Relaxed crystal structures

LiWN2 (R3m), relaxed in r2SCAN:
{"group": "R3m", "cell": {"a": 2.895, "c": 16.093}, "sites": [["W", "3a", 0, 0, 0], ["Li", "3a", 0, 0, 0.1725], ["N", "3a", 0, 0, 0.7424], ["N", "3a", 0, 0, 0.5898]]}

NaCrMo3N5 (R3m), relaxed in r2SCAN:
{"group": "R3m", "cell": {"a": 2.888, "c": 42.015}, "sites": [["Cr", "3a", 0, 0, 0], ["Na", "3a", 0, 0, 0.534], ["Mo", "3a", 0, 0, 0.0639], ["Mo", "3a", 0, 0, 0.131], ["Mo", "3a", 0, 0, 0.6051], ["N", "3a", 0, 0, 0.6986], ["N", "3a", 0, 0, 0.7636], ["N", "3a", 0, 0, 0.8263], ["N", "3a", 0, 0, 0.2427], ["N", "3a", 0, 0, 0.3048]]}
